Relaxed structures from a DFT study of Al(CH3)I adsorbed on Al-terminated θ-CuAl2(001)

They can include metastable forms and reference structures, such as a clean host or a free molecule. Learned potentials proposed many of the starting structures, and made any amorphous part.

A slab (Al65CCu24H3I), relaxed in rev-vdW-DF2 with the first 48 atoms held:
94
Lattice="12.0884 0 0 0 12.0884 0 0 0 25" pbc="T T F"
Al 3.979 0.957 6
Al 10.023 0.957 6
Al 0.957 2.065 6
Al 7.001 2.065 6
Al 5.088 3.979 6
Al 11.132 3.979 6
Al 2.065 5.088 6
Al 8.11 5.088 6
Al 3.979 7.001 6
Al 10.023 7.001 6
Al 0.957 8.11 6
Al 7.001 8.11 6
Al 5.088 10.023 6
Al 11.132 10.023 6
Al 2.065 11.132 6
Al 8.11 11.132 6
Cu 0 0 7.218
Cu 6.044 0 7.218
Cu 3.022 3.022 7.218
Cu 9.066 3.022 7.218
Cu 0 6.044 7.218
Cu 6.044 6.044 7.218
Cu 3.022 9.066 7.218
Cu 9.066 9.066 7.218
Al 2.065 0.957 8.435
Al 8.11 0.957 8.435
Al 5.088 2.065 8.435
Al 11.132 2.065 8.435
Al 0.957 3.979 8.435
Al 7.001 3.979 8.435
Al 3.979 5.088 8.435
Al 10.023 5.088 8.435
Al 2.065 7.001 8.435
Al 8.11 7.001 8.435
Al 5.088 8.11 8.435
Al 11.132 8.11 8.435
Al 0.957 10.023 8.435
Al 7.001 10.023 8.435
Al 3.979 11.132 8.435
Al 10.023 11.132 8.435
Cu 0 0 9.653
Cu 6.044 0 9.653
Cu 3.022 3.022 9.653
Cu 9.066 3.022 9.653
Cu 0 6.044 9.653
Cu 6.044 6.044 9.653
Cu 3.022 9.066 9.653
Cu 9.066 9.066 9.653
Al 3.974 0.952 10.823
Al 10.004 0.963 10.809
Al 0.916 2.109 10.803
Al 6.99 2.085 10.812
Al 5.107 3.968 10.813
Al 11.09 4.026 10.847
Al 2.085 5.104 10.798
Al 3.985 6.981 10.809
Al 0.954 8.122 10.825
Al 7.048 8.068 10.847
Al 5.132 9.982 10.803
Al 11.145 10.02 10.825
Al 2.084 11.151 10.808
Al 8.126 11.151 10.798
Al 8.123 5.101 10.916
Al 9.997 6.975 10.869
Cu 12.081 0.022 12.121
Cu 3.011 3.019 12.116
Cu 9.04 3.056 12.143
Cu 6.078 6.017 12.143
Cu 0.011 6.066 12.119
Cu 3.045 9.059 12.121
Cu 9.089 9.077 12.119
Cu 6.041 12.077 12.116
Al 2.093 0.923 13.088
Al 8.096 0.968 13.129
Al 5.146 2.124 13.059
Al 11.148 2.086 13.104
Al 0.959 3.964 13.095
Al 3.99 5.074 13.129
Al 2.14 6.948 13.095
Al 5.109 8.126 13.104
Al 11.214 8.192 13.09
Al 0.973 10.039 13.116
Al 6.987 10.025 13.095
Al 3.945 11.16 13.088
Al 9.97 11.206 13.095
Al 6.991 3.968 13.305
Al 10.342 4.814 13.413
Al 7.838 7.319 13.412
Al 9.167 6.144 15.319
I 7.317 4.293 16.065
H 10.737 7.709 16.628
C 9.985 6.958 16.918
H 10.486 6.199 17.537
H 9.227 7.461 17.539

A slab (Al65CCu24H3I), relaxed in rev-vdW-DF2 with the first 48 atoms held:
94
Lattice="12.0884 0 0 0 12.0884 0 0 0 25" pbc="T T F"
Al 3.979 0.957 6
Al 10.023 0.957 6
Al 0.957 2.065 6
Al 7.001 2.065 6
Al 5.088 3.979 6
Al 11.132 3.979 6
Al 2.065 5.088 6
Al 8.11 5.088 6
Al 3.979 7.001 6
Al 10.023 7.001 6
Al 0.957 8.11 6
Al 7.001 8.11 6
Al 5.088 10.023 6
Al 11.132 10.023 6
Al 2.065 11.132 6
Al 8.11 11.132 6
Cu 0 0 7.218
Cu 6.044 0 7.218
Cu 3.022 3.022 7.218
Cu 9.066 3.022 7.218
Cu 0 6.044 7.218
Cu 6.044 6.044 7.218
Cu 3.022 9.066 7.218
Cu 9.066 9.066 7.218
Al 2.065 0.957 8.435
Al 8.11 0.957 8.435
Al 5.088 2.065 8.435
Al 11.132 2.065 8.435
Al 0.957 3.979 8.435
Al 7.001 3.979 8.435
Al 3.979 5.088 8.435
Al 10.023 5.088 8.435
Al 2.065 7.001 8.435
Al 8.11 7.001 8.435
Al 5.088 8.11 8.435
Al 11.132 8.11 8.435
Al 0.957 10.023 8.435
Al 7.001 10.023 8.435
Al 3.979 11.132 8.435
Al 10.023 11.132 8.435
Cu 0 0 9.653
Cu 6.044 0 9.653
Cu 3.022 3.022 9.653
Cu 9.066 3.022 9.653
Cu 0 6.044 9.653
Cu 6.044 6.044 9.653
Cu 3.022 9.066 9.653
Cu 9.066 9.066 9.653
Al 3.972 0.955 10.812
Al 10.015 0.952 10.82
Al 0.944 2.068 10.804
Al 11.135 3.947 10.828
Al 5.113 3.966 10.8
Al 2.08 5.093 10.81
Al 3.962 6.993 10.824
Al 9.978 6.983 10.762
Al 0.944 8.122 10.816
Al 6.982 8.138 10.794
Al 5.094 10.027 10.818
Al 11.134 10.015 10.813
Al 2.077 11.143 10.82
Al 8.128 11.155 10.787
Al 7.021 2.083 10.899
Al 8.062 5.056 10.873
Cu 6.035 0.027 12.12
Cu 3.011 3.016 12.1
Cu 0.021 6.035 12.111
Cu 6.011 6.093 12.108
Cu 3.018 9.068 12.133
Cu 9.06 9.065 12.099
Cu 0.001 12.068 12.121
Cu 9.054 3 12.242
Al 9.96 5.293 12.994
Al 2.073 0.943 13.109
Al 5.12 2.16 13.068
Al 0.926 3.924 13.087
Al 3.977 5.064 13.128
Al 2.129 6.934 13.089
Al 8.042 7.059 13.134
Al 11.13 8.107 13.09
Al 5.139 8.208 13.089
Al 0.902 9.957 13.093
Al 7.013 10.05 13.11
Al 3.936 11.181 13.103
Al 9.98 11.159 13.062
Al 11.186 2.036 13.151
Al 8.078 0.836 13.262
Al 6.872 4.165 13.334
Al 8.876 3.312 14.765
H 10.812 4.67 15.898
I 7.597 1.19 15.999
C 10.087 3.906 16.22
H 10.646 3.049 16.626
H 9.471 4.333 17.028

A slab (Al65CCu24H3I), relaxed in rev-vdW-DF2 with the first 48 atoms held:
94
Lattice="12.0884 0 0 0 12.0884 0 0 0 25" pbc="T T F"
Al 3.979 0.957 6
Al 10.023 0.957 6
Al 0.957 2.065 6
Al 7.001 2.065 6
Al 5.088 3.979 6
Al 11.132 3.979 6
Al 2.065 5.088 6
Al 8.11 5.088 6
Al 3.979 7.001 6
Al 10.023 7.001 6
Al 0.957 8.11 6
Al 7.001 8.11 6
Al 5.088 10.023 6
Al 11.132 10.023 6
Al 2.065 11.132 6
Al 8.11 11.132 6
Cu 0 0 7.218
Cu 6.044 0 7.218
Cu 3.022 3.022 7.218
Cu 9.066 3.022 7.218
Cu 0 6.044 7.218
Cu 6.044 6.044 7.218
Cu 3.022 9.066 7.218
Cu 9.066 9.066 7.218
Al 2.065 0.957 8.435
Al 8.11 0.957 8.435
Al 5.088 2.065 8.435
Al 11.132 2.065 8.435
Al 0.957 3.979 8.435
Al 7.001 3.979 8.435
Al 3.979 5.088 8.435
Al 10.023 5.088 8.435
Al 2.065 7.001 8.435
Al 8.11 7.001 8.435
Al 5.088 8.11 8.435
Al 11.132 8.11 8.435
Al 0.957 10.023 8.435
Al 7.001 10.023 8.435
Al 3.979 11.132 8.435
Al 10.023 11.132 8.435
Cu 0 0 9.653
Cu 6.044 0 9.653
Cu 3.022 3.022 9.653
Cu 9.066 3.022 9.653
Cu 0 6.044 9.653
Cu 6.044 6.044 9.653
Cu 3.022 9.066 9.653
Cu 9.066 9.066 9.653
Al 3.965 0.945 10.813
Al 10.01 0.939 10.818
Al 0.947 2.082 10.814
Al 6.984 2.081 10.818
Al 5.083 3.981 10.831
Al 11.145 3.971 10.816
Al 2.06 5.107 10.817
Al 8.112 5.095 10.802
Al 3.943 6.995 10.822
Al 10.009 6.987 10.818
Al 6.98 8.118 10.812
Al 5.088 10.009 10.819
Al 11.158 9.986 10.798
Al 2.071 11.136 10.816
Al 8.118 11.13 10.822
Al 0.976 8.082 10.899
Cu 12.077 0.014 12.112
Cu 3.024 3.019 12.121
Cu 9.066 3.003 12.121
Cu 6.01 6.044 12.124
Cu 12.067 6.058 12.134
Cu 9.072 9.041 12.13
Cu 3.007 9.054 12.117
Cu 6.038 12.083 12.126
Al 0.838 9.984 13.043
Al 2.094 0.922 13.101
Al 8.148 0.897 13.093
Al 5.135 2.108 13.095
Al 11.191 2.129 13.088
Al 0.957 3.99 13.131
Al 6.99 3.97 13.115
Al 9.968 5.091 13.095
Al 3.859 5.175 13.062
Al 8.102 6.944 13.086
Al 5.09 8.144 13.113
Al 6.968 9.983 13.107
Al 3.939 11.146 13.11
Al 10.007 11.132 13.107
Al 11.018 8.013 13.285
Al 1.971 7.029 13.391
Al 1.093 8.517 15.314
I 10.694 7.656 16.07
H 2.853 9.938 16.541
C 1.861 9.546 16.811
H 1.216 10.395 17.083
H 1.972 8.904 17.699

A slab (Al65CCu24H3I), relaxed in rev-vdW-DF2 with the first 48 atoms held:
94
Lattice="12.0884 0 0 0 12.0884 0 0 0 25" pbc="T T F"
Al 3.979 0.957 6
Al 10.023 0.957 6
Al 0.957 2.065 6
Al 7.001 2.065 6
Al 5.088 3.979 6
Al 11.132 3.979 6
Al 2.065 5.088 6
Al 8.11 5.088 6
Al 3.979 7.001 6
Al 10.023 7.001 6
Al 0.957 8.11 6
Al 7.001 8.11 6
Al 5.088 10.023 6
Al 11.132 10.023 6
Al 2.065 11.132 6
Al 8.11 11.132 6
Cu 0 0 7.218
Cu 6.044 0 7.218
Cu 3.022 3.022 7.218
Cu 9.066 3.022 7.218
Cu 0 6.044 7.218
Cu 6.044 6.044 7.218
Cu 3.022 9.066 7.218
Cu 9.066 9.066 7.218
Al 2.065 0.957 8.435
Al 8.11 0.957 8.435
Al 5.088 2.065 8.435
Al 11.132 2.065 8.435
Al 0.957 3.979 8.435
Al 7.001 3.979 8.435
Al 3.979 5.088 8.435
Al 10.023 5.088 8.435
Al 2.065 7.001 8.435
Al 8.11 7.001 8.435
Al 5.088 8.11 8.435
Al 11.132 8.11 8.435
Al 0.957 10.023 8.435
Al 7.001 10.023 8.435
Al 3.979 11.132 8.435
Al 10.023 11.132 8.435
Cu 0 0 9.653
Cu 6.044 0 9.653
Cu 3.022 3.022 9.653
Cu 9.066 3.022 9.653
Cu 0 6.044 9.653
Cu 6.044 6.044 9.653
Cu 3.022 9.066 9.653
Cu 9.066 9.066 9.653
Al 3.981 0.961 10.832
Al 10.009 0.957 10.819
Al 0.945 2.079 10.813
Al 6.995 2.101 10.822
Al 5.107 3.984 10.817
Al 11.136 3.973 10.816
Al 2.082 5.097 10.814
Al 3.971 6.988 10.816
Al 9.986 6.975 10.797
Al 0.939 8.123 10.818
Al 6.986 8.124 10.818
Al 5.095 10.021 10.802
Al 11.13 10.014 10.821
Al 2.081 11.149 10.818
Al 8.119 11.152 10.812
Al 8.082 5.068 10.898
Cu 6.044 0.035 12.124
Cu 12.083 0.005 12.126
Cu 3.019 3.02 12.121
Cu 9.055 3.038 12.118
Cu 0.014 6.055 12.112
Cu 6.057 6.066 12.134
Cu 3.003 9.067 12.121
Cu 9.041 9.06 12.13
Al 9.983 5.209 13.04
Al 2.108 0.909 13.095
Al 8.145 0.954 13.112
Al 11.147 2.105 13.11
Al 5.176 2.186 13.062
Al 0.923 3.951 13.101
Al 3.99 5.088 13.131
Al 2.128 6.942 13.088
Al 11.131 8.126 13.108
Al 5.091 8.166 13.094
Al 0.897 9.984 13.093
Al 6.945 10.031 13.085
Al 3.969 11.143 13.115
Al 9.983 11.163 13.107
Al 8.012 7.115 13.287
Al 7.03 4.075 13.392
Al 8.519 4.955 15.312
I 7.65 7.439 16.072
H 9.96 3.206 16.528
C 9.563 4.196 16.803
H 10.411 4.846 17.068
H 8.931 4.079 17.697

A slab (Al65CCu24H3I), relaxed in rev-vdW-DF2 with the first 48 atoms held:
94
Lattice="12.0884 0 0 0 12.0884 0 0 0 25" pbc="T T F"
Al 3.979 0.957 6
Al 10.023 0.957 6
Al 0.957 2.065 6
Al 7.001 2.065 6
Al 5.088 3.979 6
Al 11.132 3.979 6
Al 2.065 5.088 6
Al 8.11 5.088 6
Al 3.979 7.001 6
Al 10.023 7.001 6
Al 0.957 8.11 6
Al 7.001 8.11 6
Al 5.088 10.023 6
Al 11.132 10.023 6
Al 2.065 11.132 6
Al 8.11 11.132 6
Cu 0 0 7.218
Cu 6.044 0 7.218
Cu 3.022 3.022 7.218
Cu 9.066 3.022 7.218
Cu 0 6.044 7.218
Cu 6.044 6.044 7.218
Cu 3.022 9.066 7.218
Cu 9.066 9.066 7.218
Al 2.065 0.957 8.435
Al 8.11 0.957 8.435
Al 5.088 2.065 8.435
Al 11.132 2.065 8.435
Al 0.957 3.979 8.435
Al 7.001 3.979 8.435
Al 3.979 5.088 8.435
Al 10.023 5.088 8.435
Al 2.065 7.001 8.435
Al 8.11 7.001 8.435
Al 5.088 8.11 8.435
Al 11.132 8.11 8.435
Al 0.957 10.023 8.435
Al 7.001 10.023 8.435
Al 3.979 11.132 8.435
Al 10.023 11.132 8.435
Cu 0 0 9.653
Cu 6.044 0 9.653
Cu 3.022 3.022 9.653
Cu 9.066 3.022 9.653
Cu 0 6.044 9.653
Cu 6.044 6.044 9.653
Cu 3.022 9.066 9.653
Cu 9.066 9.066 9.653
Al 10.005 0.947 10.801
Al 6.976 2.063 10.804
Al 11.148 3.956 10.792
Al 2.052 5.097 10.816
Al 8.114 5.087 10.822
Al 3.956 7.003 10.772
Al 10.006 6.987 10.818
Al 0.945 8.133 10.795
Al 6.99 8.112 10.818
Al 5.096 10.009 10.812
Al 11.141 10.018 10.819
Al 8.121 11.136 10.825
Al 2.103 11.169 10.776
Al 3.998 0.983 10.86
Al 0.967 2.067 10.874
Al 5.076 3.939 10.854
Cu 12.074 0.009 12.114
Cu 9.045 3.021 12.101
Cu 6.052 6.015 12.126
Cu 12.076 6.067 12.113
Cu 3.033 9.092 12.094
Cu 9.075 9.062 12.135
Cu 6.065 12.037 12.114
Cu 2.993 3.031 12.236
Al 3.861 5.319 13.003
Al 8.111 0.957 13.119
Al 11.102 2.088 13.102
Al 6.906 3.854 13.053
Al 0.829 3.986 13.126
Al 10.02 5.078 13.112
Al 8.163 6.939 13.1
Al 5.079 8.096 13.108
Al 11.194 8.18 13.085
Al 6.956 9.925 13.098
Al 0.972 10.038 13.096
Al 3.94 11.179 13.068
Al 9.97 11.19 13.095
Al 2.01 0.842 13.243
Al 1.986 7.114 13.15
Al 5.133 1.847 13.324
Al 3.294 3.046 14.745
H 4.558 4.998 15.949
I 1.559 1.328 15.996
C 3.721 4.328 16.199
H 2.845 4.946 16.449
H 4.003 3.744 17.09
